Relaxed structures from a DFT study of La in place of Zr paired with a vacancy of O at the 180° domain wall on (100) in polar orthorhombic (Pca21) ZrO2

They can include metastable forms and reference structures, such as a clean host or a free molecule. Learned potentials proposed many of the starting structures, and made any amorphous part.

The defect with the wall at one place (LaO127Zr63, charge +1), relaxed in r2SCAN+rVV10:
191
Lattice="5.0826 5.0604 0 -5.0826 5.0604 0 0.0006 -0.3005 42.2086" pbc="T T T"
O -1.256 3.92 0.137
O 3.826 3.92 0.138
O -3.833 6.171 0.481
O 1.25 6.171 0.479
Zr -0.172 2.456 1.186
Zr -0.172 7.516 1.185
Zr -2.678 4.814 1.488
Zr 2.405 4.814 1.488
O -1.02 5.911 2.117
O 4.063 5.912 2.118
O 1.13 3.441 2.501
O 1.13 8.502 2.501
O -1.422 3.471 2.764
O -1.422 8.531 2.764
O -3.501 5.848 3.197
O 1.582 5.849 3.197
Zr -0.166 4.814 3.816
Zr -0.166 9.874 3.816
Zr 2.385 2.425 4.12
Zr 2.385 7.486 4.12
O -0.915 1.413 4.699
O -0.915 6.474 4.699
O 1.121 3.791 5.151
O 1.121 8.851 5.151
O -1.421 3.791 5.393
O 3.662 3.791 5.393
O -3.442 6.465 5.861
O 1.64 6.465 5.861
Zr -0.165 2.42 6.446
Zr -0.164 7.48 6.446
Zr -2.702 4.787 6.755
Zr 2.38 4.787 6.755
O -0.893 5.791 7.315
O 4.19 5.791 7.315
O 1.125 3.409 7.796
O 1.125 8.47 7.796
O -1.42 3.41 8.027
O -1.42 8.47 8.027
O -3.44 5.785 8.505
O 1.643 5.785 8.505
Zr -0.158 4.766 9.077
Zr -0.158 9.827 9.077
Zr 2.379 2.404 9.387
Zr 2.379 7.464 9.387
O -0.909 1.375 9.96
O -0.909 6.435 9.96
O 1.117 3.757 10.431
O 1.117 8.817 10.43
O -1.42 3.753 10.677
O 3.663 3.753 10.676
O -3.46 6.428 11.12
O 1.623 6.428 11.12
Zr -0.164 2.369 11.714
Zr -0.164 7.43 11.714
Zr -2.716 4.761 12.017
Zr 2.366 4.76 12.017
O -0.967 5.792 12.634
O 4.115 5.793 12.634
O 1.117 3.394 13.055
O 1.117 8.455 13.053
O -1.419 3.376 13.326
O -1.42 8.436 13.325
O -3.574 5.827 13.698
O 1.507 5.826 13.698
Zr -0.139 4.726 14.352
Zr -0.139 9.786 14.351
Zr 2.371 2.354 14.639
Zr 2.372 7.413 14.639
O -1.313 6.054 15.356
O 3.769 6.052 15.355
O -3.823 3.782 15.677
O 1.26 3.783 15.682
O -1.265 8.63 15.949
O -1.265 3.571 15.952
O 1.31 1.304 16.291
O 1.312 6.364 16.293
Zr -2.379 5.001 16.972
Zr 2.706 5 16.973
Zr 0.129 2.631 17.262
Zr 0.126 7.688 17.258
O -1.513 1.525 17.945
O -1.517 6.586 17.946
O -3.671 3.973 18.3
O 1.412 3.976 18.313
O -1.124 3.965 18.578
O 3.957 3.964 18.57
O 0.955 1.565 19.013
O 0.95 6.623 19.018
Zr -2.377 2.592 19.592
Zr 2.709 2.591 19.593
Zr -4.93 4.982 19.894
Zr 0.154 4.981 19.906
O -1.636 5.981 20.519
O 3.438 5.976 20.516
O -3.672 3.607 20.942
O 1.414 3.601 20.975
O -1.126 3.582 21.199
O -1.123 8.637 21.182
O 0.88 0.92 21.69
O 0.89 5.965 21.711
Zr -2.398 4.942 22.218
Zr 2.704 4.948 22.217
Zr 0.152 2.6 22.544
Zr 0.139 7.645 22.538
O -1.657 1.575 23.132
O -1.672 6.623 23.136
O -3.687 3.931 23.564
O 1.419 3.956 23.652
O -1.14 3.969 23.83
O 3.949 3.972 23.774
O 0.871 1.592 24.355
O 0.809 6.653 24.432
Zr -2.403 2.594 24.841
Zr 2.725 2.564 24.845
Zr 0.094 -0.077 25.144
Zr 0.166 4.868 25.207
O 3.337 5.984 25.783
O -1.623 5.988 25.876
O -3.615 3.72 26.144
O 1.435 3.373 26.337
O -1.185 8.706 26.319
O -1.136 3.525 26.48
O 0.834 5.582 27.045
O 0.664 0.776 27.113
Zr -2.458 4.898 27.521
Zr 2.701 4.906 27.516
La 0.109 7.541 27.707
Zr 0.171 2.595 27.832
O -2.013 6.615 28.483
O 3.035 6.687 28.458
O -3.625 3.913 29.096
O -1.094 3.965 29.104
O 1.409 4.036 29.069
O 3.9 3.949 29.184
O 0.642 1.685 29.73
Zr -2.246 2.648 30.24
Zr 2.653 2.556 30.216
Zr -4.934 4.912 30.51
Zr 0.151 4.726 30.638
O -1.584 5.918 31.046
O 3.388 5.928 31.072
O -3.618 3.5 31.594
O 1.443 3.485 31.693
O -1.06 3.535 31.792
O -1.092 8.625 31.781
O 0.938 5.989 32.062
O 0.912 0.822 32.286
Zr 2.745 4.917 32.843
Zr -2.376 4.929 32.87
Zr 0.223 2.501 33.247
Zr 0.198 7.624 33.156
O -1.611 1.533 33.706
O -1.627 6.601 33.684
O -3.625 3.914 34.219
O 1.461 3.932 34.23
O -1.087 3.895 34.414
O 4.009 3.9 34.408
O 0.93 6.559 34.829
O 0.948 1.516 34.918
Zr -2.347 2.525 35.493
Zr 2.76 2.545 35.505
Zr -4.882 4.88 35.822
Zr 0.204 4.887 35.808
O -1.603 5.907 36.338
O 3.475 5.899 36.339
O -3.629 3.5 36.834
O 1.46 3.505 36.841
O -1.082 3.526 37.062
O -1.079 8.589 37.066
O 0.951 0.83 37.515
O 0.96 5.909 37.488
Zr -2.346 4.884 38.134
Zr 2.732 4.888 38.138
Zr 0.205 2.494 38.442
Zr 0.207 7.553 38.448
O -1.55 1.47 39.002
O -1.548 6.528 39.001
O -3.622 3.848 39.46
O 1.458 3.85 39.46
O -1.091 3.867 39.717
O 3.991 3.867 39.717
O 1.061 1.4 40.084
O 1.064 6.454 40.076
Zr -2.37 2.503 40.767
Zr 2.712 2.503 40.768
Zr -4.871 4.859 41.072
Zr 0.211 4.857 41.073
O -1.204 1.149 41.718
O -1.202 6.21 41.717
O 1.299 3.393 42.084
O 1.299 8.453 42.082

The defect with the wall at one place (LaO127Zr63, charge +1), relaxed in r2SCAN+rVV10:
191
Lattice="5.0826 5.0604 0 -5.0826 5.0604 0 0.0006 -0.3005 42.2086" pbc="T T T"
O -1.261 3.88 0.102
O 3.821 3.882 0.099
O -3.832 6.152 0.436
O 1.252 6.154 0.436
Zr -0.146 2.452 1.125
Zr -0.146 7.513 1.123
Zr -2.651 4.824 1.411
Zr 2.433 4.826 1.408
O -1.001 5.921 2.088
O 4.077 5.925 2.095
O 1.152 3.476 2.454
O 1.153 8.532 2.457
O -1.394 3.488 2.723
O -1.394 8.547 2.713
O -3.471 5.885 3.155
O 1.612 5.882 3.163
Zr -0.143 4.859 3.741
Zr -0.142 9.912 3.74
Zr 2.411 2.471 4.041
Zr 2.414 7.524 4.048
O -0.877 6.537 4.648
O -0.871 1.466 4.663
O 1.153 3.846 5.104
O 1.155 8.905 5.108
O -1.39 3.846 5.338
O 3.688 3.872 5.328
O -3.404 6.533 5.824
O 1.692 6.543 5.845
Zr -0.121 2.496 6.359
Zr -0.131 7.553 6.369
Zr -2.658 4.851 6.674
Zr 2.418 4.858 6.683
O -0.809 5.821 7.211
O -0.867 0.821 7.279
O 1.152 3.519 7.744
O 1.16 8.562 7.767
O -1.389 8.521 7.915
O -1.39 3.487 7.992
O -3.392 5.892 8.439
O 1.726 5.887 8.562
Zr -0.128 4.87 8.996
Zr -0.107 9.937 8.955
Zr 2.386 2.512 9.28
Zr -2.605 2.534 9.368
O -0.943 6.498 9.783
O -0.702 1.572 9.928
O 1.134 3.887 10.417
O -3.855 3.97 10.392
O 3.649 3.996 10.418
O -1.375 3.889 10.698
O -3.268 6.685 11.24
O 1.958 6.614 11.301
Zr -0.101 2.55 11.699
La -0.175 7.529 11.728
Zr 2.527 4.826 11.829
Zr -2.714 4.878 12.02
O -0.8 0.797 12.563
O -0.972 5.702 12.728
O 1.115 3.905 13.14
O 1.189 8.639 13.322
O -1.408 3.369 13.357
O 3.571 3.674 13.4
O -3.514 6.043 13.812
Zr -0.335 4.81 14.433
Zr 4.9 4.976 14.393
Zr 2.345 2.607 14.703
Zr -2.72 2.732 14.845
O -0.909 6.634 15.199
O -0.988 1.553 15.289
O 1.046 3.929 15.762
O -4.017 4.011 15.875
O -1.51 3.945 15.984
O 3.608 3.921 15.997
O 1.534 6.518 16.237
O 1.626 1.594 16.491
Zr -0.237 7.631 17.029
Zr -0.183 2.538 17.075
Zr 2.321 4.914 17.352
Zr -2.796 4.971 17.436
O -0.943 0.871 17.887
O -0.945 5.938 17.873
O 1.063 3.567 18.407
O 1.051 8.596 18.419
O -1.478 3.578 18.596
O 3.589 3.571 18.599
O 1.599 5.974 19.026
O -3.508 5.955 19.115
Zr 4.84 4.927 19.697
Zr -0.216 4.952 19.675
Zr 2.322 2.59 20.015
Zr 2.321 7.645 20.001
O -0.941 1.577 20.517
O -0.936 6.647 20.51
O -4.018 3.973 21.033
O 1.07 3.98 21.022
O -1.476 3.956 21.229
O 3.603 3.95 21.239
O 1.602 1.596 21.729
O 1.593 6.639 21.702
Zr -0.212 2.606 22.315
Zr -0.208 7.661 22.32
Zr -2.753 4.964 22.628
Zr 2.327 4.966 22.634
O -0.947 0.923 23.159
O -0.944 5.979 23.157
O 1.071 3.599 23.652
O 1.074 8.656 23.652
O -1.466 3.614 23.88
O 3.618 3.615 23.883
O -3.496 5.991 24.327
O 1.582 5.998 24.321
Zr -0.204 4.988 24.951
Zr 4.88 4.99 24.951
Zr -2.752 2.601 25.256
Zr 2.33 2.599 25.255
O -0.996 1.577 25.826
O -0.996 6.637 25.826
O -3.998 3.974 26.27
O 1.085 3.974 26.267
O -1.452 3.984 26.531
O 3.631 3.984 26.532
O 1.475 1.532 26.895
O 1.475 6.591 26.893
Zr -0.165 2.64 27.585
Zr -0.165 7.7 27.585
Zr -2.742 5.009 27.875
Zr 2.341 5.008 27.874
O -1.342 1.308 28.543
O -1.342 6.368 28.543
O 1.235 3.571 28.89
O 1.235 8.631 28.89
O -1.289 3.786 29.158
O 3.793 3.786 29.158
O -3.796 6.055 29.483
O 1.286 6.055 29.482
Zr -2.393 2.35 30.205
Zr -2.393 7.411 30.205
Zr 0.12 4.721 30.492
Zr 0.12 9.781 30.493
O -1.525 5.825 31.136
O 3.557 5.824 31.136
O 1.401 3.37 31.511
O 1.401 8.431 31.512
O -1.135 3.392 31.783
O -1.135 8.452 31.783
O 0.957 0.728 32.194
O 0.957 5.788 32.194
Zr -2.38 4.756 32.825
Zr 2.703 4.757 32.825
Zr 0.154 2.363 33.125
Zr 0.154 7.423 33.125
O -1.622 6.416 33.716
O 3.46 6.416 33.716
O -3.671 3.745 34.154
O 1.411 3.745 34.154
O -1.126 3.746 34.408
O 3.957 3.746 34.407
O 0.918 1.36 34.857
O 0.918 6.421 34.857
Zr -2.382 2.393 35.455
Zr -2.382 7.454 35.455
Zr -4.921 4.757 35.755
Zr 0.161 4.757 35.755
O -1.619 5.791 36.339
O 3.464 5.791 36.339
O -3.661 3.406 36.794
O 1.422 3.405 36.794
O -1.123 3.408 37.049
O -1.122 8.469 37.049
O 0.931 0.737 37.478
O 0.931 5.798 37.478
Zr -2.374 4.791 38.086
Zr 2.709 4.791 38.086
Zr 0.179 2.397 38.384
Zr 0.179 7.458 38.384
O -1.561 1.361 39.004
O -1.561 6.422 39.004
O -3.653 3.758 39.418
O 1.43 3.759 39.417
O -1.116 3.779 39.693
O 3.967 3.78 39.691
O 1.046 1.325 40.055
O 1.046 6.385 40.055
Zr -2.392 2.425 40.72
Zr 2.69 2.426 40.718
Zr -4.901 4.8 41.002
Zr 0.181 4.8 41.002
O -1.213 1.099 41.718
O -1.213 6.16 41.716
O 1.295 3.373 42.04
O 1.295 8.433 42.041

The defect with the wall at one place (LaO127Zr63, charge +1), relaxed in r2SCAN+rVV10:
191
Lattice="5.0826 5.0604 0 -5.0826 5.0604 0 0.0006 -0.3005 42.2086" pbc="T T T"
O -1.265 3.913 0.13
O 3.818 3.913 0.13
O -3.843 6.163 0.478
O 1.24 6.163 0.478
Zr -0.179 2.449 1.168
Zr -0.179 7.509 1.168
Zr -2.684 4.807 1.47
Zr 2.399 4.806 1.47
O -1.028 5.906 2.115
O 4.054 5.906 2.115
O 1.125 3.435 2.492
O 1.125 8.495 2.491
O -1.428 3.463 2.756
O -1.428 8.523 2.756
O -3.507 5.84 3.194
O 1.576 5.84 3.194
Zr -0.171 4.806 3.798
Zr -0.171 9.866 3.798
Zr 2.38 2.417 4.101
Zr 2.381 7.477 4.101
O -0.922 1.403 4.695
O -0.922 6.463 4.695
O 1.116 3.779 5.142
O 1.116 8.84 5.141
O -1.425 3.783 5.384
O 3.658 3.783 5.384
O -3.447 6.457 5.857
O 1.636 6.456 5.856
Zr -0.169 2.409 6.428
Zr -0.169 7.47 6.428
Zr -2.707 4.777 6.737
Zr 2.375 4.777 6.736
O -0.897 5.78 7.311
O 4.184 5.781 7.311
O 1.12 3.4 7.788
O 1.12 8.461 7.786
O -1.424 3.397 8.019
O -1.424 8.457 8.018
O -3.443 5.773 8.5
O 1.639 5.772 8.501
Zr -0.163 4.755 9.058
Zr -0.163 9.815 9.058
Zr 2.373 2.394 9.368
Zr 2.374 7.453 9.369
O -0.912 1.364 9.954
O -0.916 6.423 9.954
O 1.11 3.743 10.425
O 1.111 8.803 10.419
O -1.425 3.742 10.667
O 3.656 3.745 10.665
O -3.463 6.418 11.116
O 1.62 6.415 11.117
Zr -0.169 2.356 11.695
Zr -0.171 7.416 11.693
Zr -2.72 4.748 11.997
Zr 2.36 4.745 12
O -0.966 5.774 12.628
O 4.109 5.78 12.628
O 1.114 8.441 13.037
O 1.111 3.38 13.054
O -1.425 3.358 13.317
O -1.426 8.416 13.307
O -3.571 5.811 13.696
O 1.505 5.809 13.706
Zr -0.148 4.708 14.334
Zr -0.141 9.765 14.324
Zr 2.367 2.343 14.626
Zr 2.373 7.398 14.622
O -1.306 6.043 15.354
O 3.772 6.033 15.352
O -3.823 3.77 15.648
O 1.263 3.784 15.689
O -1.262 3.548 15.946
O -1.263 8.604 15.922
O 1.312 1.309 16.295
O 1.339 6.367 16.323
Zr -2.387 4.985 16.95
Zr 2.729 4.987 16.947
Zr 0.117 7.671 17.241
Zr 0.136 2.637 17.259
O -1.476 1.496 17.967
O -1.519 6.559 17.955
O -3.689 3.963 18.243
O 1.416 3.992 18.341
O 3.956 3.966 18.511
O -1.137 3.966 18.57
O 0.975 1.58 19.027
O 0.899 6.645 19.102
Zr -2.4 2.619 19.567
Zr -2.342 7.646 19.571
Zr 0.079 -0.015 19.848
Zr 0.166 4.911 19.922
O -1.572 6.05 20.637
O 3.392 6.055 20.551
O -3.625 3.764 20.839
O 1.419 3.41 21.038
O -1.191 8.757 21.048
O -1.143 3.583 21.217
O 0.88 5.651 21.728
O 0.694 0.824 21.823
Zr -2.467 4.936 22.244
Zr 2.708 4.946 22.246
La 0.096 7.576 22.423
Zr 0.159 2.63 22.552
O -2 6.642 23.221
O 3.073 6.721 23.19
O -3.63 3.938 23.815
O -1.099 4.005 23.836
O 1.399 4.079 23.782
O 3.896 3.984 23.912
O 0.649 1.717 24.45
Zr 2.649 2.591 24.941
Zr -2.248 2.686 24.966
Zr -4.937 4.948 25.235
Zr 0.146 4.766 25.363
O -1.592 5.954 25.778
O 3.384 5.964 25.796
O -3.621 3.541 26.32
O 1.437 3.525 26.417
O -1.064 3.571 26.514
O -1.095 8.66 26.504
O 0.931 6.028 26.79
O 0.901 0.859 27.016
Zr -2.38 4.966 27.595
Zr 2.742 4.952 27.567
Zr 0.192 7.663 27.883
Zr 0.218 2.54 27.973
O -1.626 1.578 28.424
O -1.642 6.647 28.405
O -3.629 3.952 28.95
O 1.458 3.97 28.959
O -1.089 3.937 29.129
O 4.006 3.943 29.125
O 0.909 6.603 29.567
O 0.925 1.56 29.656
Zr -2.351 2.562 30.213
Zr 2.756 2.58 30.224
Zr 0.196 4.923 30.537
Zr -4.89 4.916 30.551
O -1.636 5.924 31.044
O 3.442 5.916 31.045
O -3.634 3.527 31.569
O 1.455 3.532 31.575
O -1.085 3.549 31.762
O -1.082 8.611 31.768
O 0.904 0.844 32.277
O 0.912 5.921 32.252
Zr -2.35 4.902 32.848
Zr 2.729 4.905 32.851
Zr 0.19 2.542 33.169
Zr 0.192 7.601 33.176
O -1.637 1.539 33.682
O -1.634 6.596 33.682
O -3.629 3.912 34.201
O 1.451 3.914 34.2
O -1.092 3.9 34.406
O 3.99 3.899 34.407
O 0.907 1.529 34.898
O 0.91 6.584 34.892
Zr -2.35 2.528 35.484
Zr 2.731 2.527 35.484
Zr -4.89 4.89 35.796
Zr 0.193 4.888 35.797
O -1.622 5.897 36.332
O 3.46 5.897 36.332
O -3.634 3.509 36.826
O 1.449 3.509 36.827
O -1.09 3.522 37.057
O -1.091 8.583 37.057
O 0.941 0.833 37.505
O 0.941 5.895 37.504
Zr -2.358 4.881 38.12
Zr 2.725 4.881 38.12
Zr 0.195 2.492 38.427
Zr 0.195 7.553 38.426
O -1.559 1.465 38.997
O -1.559 6.525 38.997
O -3.632 3.843 39.451
O 1.451 3.843 39.451
O -1.101 3.864 39.71
O 3.982 3.865 39.71
O 1.051 1.395 40.08
O 1.051 6.455 40.079
Zr -2.378 2.496 40.751
Zr 2.705 2.497 40.751
Zr -4.88 4.853 41.055
Zr 0.203 4.853 41.055
O -1.215 1.141 41.715
O -1.215 6.201 41.715
O 1.29 3.388 42.074
O 1.29 8.448 42.074

The defect with the wall at one place (LaO127Zr63, charge +1), relaxed in r2SCAN+rVV10:
191
Lattice="5.0826 5.0604 0 -5.0826 5.0604 0 0.0006 -0.3005 42.2086" pbc="T T T"
O -1.27 3.908 0.132
O 3.813 3.908 0.132
O -3.844 6.172 0.466
O 1.238 6.173 0.465
Zr -0.166 2.47 1.172
Zr -0.166 7.53 1.172
Zr -2.675 4.837 1.465
Zr 2.408 4.837 1.465
O -1.025 5.938 2.114
O 4.057 5.938 2.114
O 1.126 3.484 2.491
O 1.126 8.544 2.491
O -1.421 3.504 2.758
O -1.421 8.564 2.758
O -3.501 5.897 3.186
O 1.582 5.897 3.186
Zr -0.171 4.867 3.796
Zr 4.911 4.867 3.796
Zr 2.38 2.478 4.102
Zr 2.38 7.538 4.102
O -0.912 1.476 4.691
O -0.913 6.537 4.691
O 1.12 3.857 5.142
O 1.12 8.918 5.142
O -1.425 3.863 5.38
O 3.657 3.863 5.38
O -3.443 6.542 5.86
O 1.64 6.542 5.86
Zr -0.165 2.504 6.426
Zr -0.165 7.565 6.426
Zr -2.702 4.864 6.738
Zr 2.38 4.864 6.738
O -0.89 5.876 7.302
O 4.192 5.876 7.302
O 1.117 3.505 7.793
O 1.117 8.566 7.792
O -1.424 3.502 8.011
O -1.424 8.562 8.011
O -3.426 5.881 8.509
O 1.657 5.88 8.509
Zr -0.167 4.881 9.054
Zr 4.916 4.881 9.053
Zr 2.374 2.514 9.371
Zr 2.374 7.574 9.371
O -0.885 1.513 9.936
O -0.888 6.572 9.935
O -3.968 3.888 10.427
O 1.113 3.889 10.432
O -1.428 3.891 10.647
O 3.655 3.893 10.645
O -3.434 6.58 11.145
O 1.649 6.578 11.143
Zr -0.168 2.527 11.686
Zr -0.167 7.587 11.684
Zr -2.713 4.889 12
Zr 2.367 4.885 12
O -0.912 0.852 12.584
O -0.904 5.909 12.582
O 1.105 3.53 13.068
O 1.106 8.594 13.055
O -1.43 3.531 13.295
O -1.432 8.585 13.29
O -3.457 5.915 13.761
O 1.622 5.91 13.759
Zr -0.173 4.913 14.321
Zr 4.908 4.912 14.318
Zr 2.356 2.533 14.635
Zr 2.359 7.588 14.626
O -0.958 1.501 15.263
O -0.97 6.551 15.259
O -3.975 3.891 15.664
O 1.103 3.895 15.701
O -1.43 3.911 15.945
O 3.65 3.917 15.927
O 1.536 6.533 16.341
O 1.513 1.47 16.358
Zr -0.151 7.62 16.946
Zr -0.162 2.554 16.959
Zr -2.716 4.923 17.255
Zr 2.357 4.919 17.265
O -1.256 1.178 18.018
O -1.288 6.269 18.001
O 1.249 3.466 18.343
O 1.228 8.56 18.261
O 3.799 3.71 18.523
O -1.291 3.696 18.572
O 1.319 5.936 18.926
O -3.7 5.935 18.984
Zr -2.416 2.287 19.578
Zr -2.338 7.326 19.579
Zr 0.053 9.773 19.827
Zr 0.139 4.559 19.902
O 3.595 5.872 20.633
O -1.445 5.813 20.699
O 1.434 8.465 20.836
O 1.363 3.087 21.003
O -1.21 8.482 21.072
O -1.155 3.348 21.247
O 1.049 5.486 21.536
O -4.323 5.578 21.826
Zr -2.485 4.656 22.25
Zr 2.737 4.7 22.245
La 0.064 7.247 22.44
Zr 0.114 2.304 22.533
O -2.001 6.358 23.249
O 3.142 6.452 23.215
O 1.37 3.882 23.735
O -3.648 3.639 23.814
O 3.891 3.724 23.922
O -1.111 3.755 23.854
O 0.667 1.478 24.44
Zr -2.449 7.423 24.937
Zr -2.253 2.461 24.987
Zr 0.144 9.772 25.237
Zr 0.141 4.556 25.352
O 3.41 5.747 25.801
O -1.585 5.753 25.79
O 1.468 8.423 26.334
O 1.436 3.334 26.402
O -1.068 3.37 26.517
O -1.097 8.455 26.512
O 0.945 5.853 26.755
O -4.178 5.736 27.01
Zr -2.377 4.788 27.599
Zr 2.746 4.767 27.565
Zr 0.196 7.477 27.884
Zr 0.216 2.353 27.97
O -1.638 6.471 28.411
O 3.453 6.462 28.423
O 1.452 3.8 28.948
O -3.633 3.783 28.953
O -1.09 3.767 29.13
O -1.076 8.835 29.125
O 0.916 6.432 29.562
O 0.93 1.395 29.655
Zr -2.355 2.411 30.215
Zr -2.332 7.489 30.225
Zr 0.191 4.767 30.537
Zr -4.894 4.76 30.553
O -1.635 5.779 31.044
O 3.443 5.771 31.045
O 1.453 3.394 31.573
O 1.447 8.447 31.571
O -1.092 3.41 31.764
O -1.089 8.472 31.769
O 0.906 5.789 32.249
O 0.898 0.712 32.276
Zr -2.351 4.781 32.849
Zr 2.728 4.785 32.851
Zr 0.188 2.416 33.17
Zr 0.19 7.475 33.177
O -1.644 1.423 33.684
O -1.641 6.48 33.684
O -3.636 3.802 34.2
O 1.444 3.805 34.198
O -1.094 3.79 34.406
O 3.987 3.79 34.407
O 0.907 1.426 34.898
O 0.91 6.48 34.892
Zr -2.359 2.438 35.486
Zr -2.361 7.497 35.485
Zr -4.898 4.796 35.798
Zr 0.184 4.793 35.799
O -1.625 5.814 36.333
O 3.457 5.813 36.333
O -3.64 3.429 36.826
O 1.443 3.43 36.827
O -1.101 3.444 37.059
O -1.102 8.504 37.059
O 0.93 0.762 37.505
O 0.93 5.823 37.504
Zr -2.363 4.82 38.122
Zr 2.72 4.82 38.121
Zr 0.189 2.429 38.428
Zr 0.189 7.49 38.427
O -1.567 1.405 39.006
O -1.567 6.465 39.006
O -3.644 3.798 39.447
O 1.438 3.798 39.448
O -1.108 3.813 39.712
O 3.974 3.813 39.712
O 1.046 1.358 40.079
O 1.046 6.418 40.078
Zr -2.393 2.464 40.758
Zr 2.69 2.464 40.758
Zr -4.898 4.83 41.051
Zr 0.184 4.831 41.051
O -1.216 1.13 41.726
O -1.216 6.191 41.726
O 1.289 3.39 42.073
O 1.289 8.451 42.073

The defect with the wall at one place (LaO127Zr63, charge +1), relaxed in r2SCAN+rVV10:
191
Lattice="5.0826 5.0604 0 -5.0826 5.0604 0 0.0006 -0.3005 42.2086" pbc="T T T"
O -1.273 3.888 0.134
O 3.809 3.888 0.134
O -3.853 6.137 0.483
O 1.23 6.137 0.483
Zr -0.182 2.428 1.159
Zr -0.182 7.489 1.159
Zr -2.685 4.788 1.462
Zr 2.397 4.788 1.461
O -1.036 5.894 2.128
O 4.046 5.895 2.129
O 1.122 3.423 2.492
O 1.122 8.484 2.492
O -1.43 3.449 2.77
O -1.43 8.509 2.769
O -3.509 5.828 3.208
O 1.574 5.828 3.208
Zr -0.171 4.795 3.797
Zr -0.171 9.855 3.797
Zr 2.383 2.404 4.103
Zr 2.383 7.464 4.103
O -0.922 1.388 4.718
O -0.923 6.449 4.718
O 1.118 3.765 5.153
O 1.118 8.825 5.152
O -1.422 3.774 5.407
O 3.66 3.774 5.407
O -3.445 6.446 5.881
O 1.638 6.446 5.881
Zr -0.162 2.403 6.438
Zr -0.162 7.463 6.437
Zr -2.7 4.77 6.749
Zr 2.383 4.769 6.75
O -0.893 5.779 7.343
O 4.189 5.78 7.345
O 1.126 3.401 7.81
O 1.126 8.462 7.809
O -1.416 3.391 8.05
O -1.417 8.451 8.05
O -3.434 5.774 8.536
O 1.648 5.774 8.535
Zr -0.154 4.758 9.075
Zr -0.153 9.816 9.076
Zr 2.386 2.39 9.394
Zr 2.385 7.452 9.394
O -0.903 1.359 10.006
O -0.903 6.423 9.998
O 1.126 3.743 10.455
O 1.128 8.804 10.452
O -1.409 3.756 10.7
O 3.677 3.756 10.701
O -3.447 6.42 11.175
O 1.639 6.419 11.167
Zr -0.156 2.376 11.719
Zr -0.151 7.434 11.721
Zr -2.699 4.748 12.038
Zr 2.382 4.745 12.03
O -0.939 5.806 12.705
O 4.131 5.82 12.727
O 1.137 3.372 13.084
O 1.138 8.437 13.077
O -1.392 3.381 13.345
O -1.4 8.433 13.345
O -3.498 5.768 13.796
O 1.592 5.759 13.768
Zr -0.132 4.724 14.376
Zr -0.149 9.789 14.383
Zr 2.38 2.358 14.662
Zr 2.406 7.393 14.654
O -1.14 6.15 15.529
O -1.129 1.079 15.594
O 1.178 3.714 15.699
O 1.185 8.769 15.667
O -1.325 3.572 15.949
O 3.718 3.607 15.932
O 1.448 6.363 16.279
O 1.419 1.306 16.358
Zr -2.459 4.885 17.015
Zr 2.612 4.905 17.068
Zr -0.044 7.486 17.139
Zr 0.005 2.433 17.234
O -1.548 6.325 18.154
O 1.363 3.783 18.266
O -3.774 3.857 18.255
O 3.59 6.275 18.371
O -1.205 3.773 18.529
O -1.186 8.78 18.523
O 0.94 6.476 18.735
O 0.892 1.465 19.059
Zr -2.657 2.622 19.604
Zr 0.098 4.898 19.687
Zr 4.942 4.948 19.787
Zr -2.464 7.413 19.763
O -1.092 6.074 20.75
O -3.754 3.974 20.826
O 3.674 3.654 21.013
O 1.216 3.792 20.984
O 1.784 6.3 21.065
O -1.29 3.461 21.156
O -3.249 6.532 21.621
O -0.75 0.836 21.663
Zr -2.326 4.861 22.313
Zr 2.574 4.889 22.301
Zr 0.217 2.486 22.366
La 0.154 7.516 22.363
O -1.137 5.974 23.534
O 1.368 3.786 23.577
O -3.57 3.915 23.716
O -1.097 3.335 23.837
O 3.872 3.853 23.863
O 1.605 6.216 23.88
O 0.988 1.385 24.161
Zr 2.623 2.499 24.925
Zr -2.471 2.48 25.067
Zr 0.051 4.891 25.067
Zr -4.882 4.871 25.182
O 3.616 5.947 25.747
O -1.612 5.949 25.875
O 1.405 3.545 26.188
O -3.674 3.548 26.315
O -1.091 3.615 26.482
O -1.128 8.586 26.476
O 1.005 6.033 26.649
O 0.976 0.892 26.9
Zr 2.701 4.886 27.473
Zr -2.365 4.913 27.578
Zr 0.158 2.514 27.813
Zr 0.16 7.582 27.849
O -1.659 1.52 28.336
O -1.592 6.562 28.433
O 1.42 3.894 28.823
O -3.671 3.882 28.9
O -1.118 3.864 29.118
O 3.963 3.892 29.087
O 0.924 6.517 29.511
O 0.901 1.501 29.562
Zr -2.375 2.502 30.161
Zr 2.708 2.523 30.162
Zr -4.913 4.877 30.48
Zr 0.158 4.874 30.479
O -1.649 5.888 31.021
O 3.434 5.877 31.005
O -3.659 3.487 31.515
O 1.42 3.505 31.503
O -1.114 3.506 31.742
O -1.115 8.566 31.734
O 0.894 0.815 32.222
O 0.896 5.884 32.208
Zr -2.376 4.86 32.803
Zr 2.704 4.863 32.798
Zr 0.163 2.496 33.121
Zr 0.165 7.559 33.122
O -1.649 1.486 33.654
O -1.646 6.545 33.66
O -3.654 3.863 34.159
O 1.429 3.863 34.15
O -1.114 3.853 34.387
O 3.968 3.856 34.383
O 0.895 1.481 34.865
O 0.898 6.538 34.86
Zr -2.373 2.485 35.446
Zr 2.71 2.485 35.444
Zr -4.909 4.849 35.758
Zr 0.173 4.85 35.758
O -1.632 5.866 36.316
O 3.451 5.865 36.315
O -3.649 3.478 36.795
O 1.434 3.479 36.793
O -1.107 3.487 37.045
O -1.107 8.547 37.043
O 0.929 0.801 37.485
O 0.929 5.862 37.484
Zr -2.372 4.849 38.091
Zr 2.71 4.849 38.09
Zr 0.182 2.458 38.397
Zr 0.182 7.519 38.398
O -1.565 1.426 38.99
O -1.565 6.486 38.991
O -3.642 3.805 39.43
O 1.441 3.804 39.429
O -1.111 3.83 39.706
O 3.972 3.831 39.705
O 1.045 1.361 40.073
O 1.045 6.421 40.072
Zr -2.387 2.465 40.733
Zr 2.696 2.465 40.733
Zr -4.891 4.825 41.035
Zr 0.192 4.825 41.035
O -1.221 1.115 41.717
O -1.221 6.175 41.717
O 1.284 3.365 42.064
O 1.284 8.426 42.064
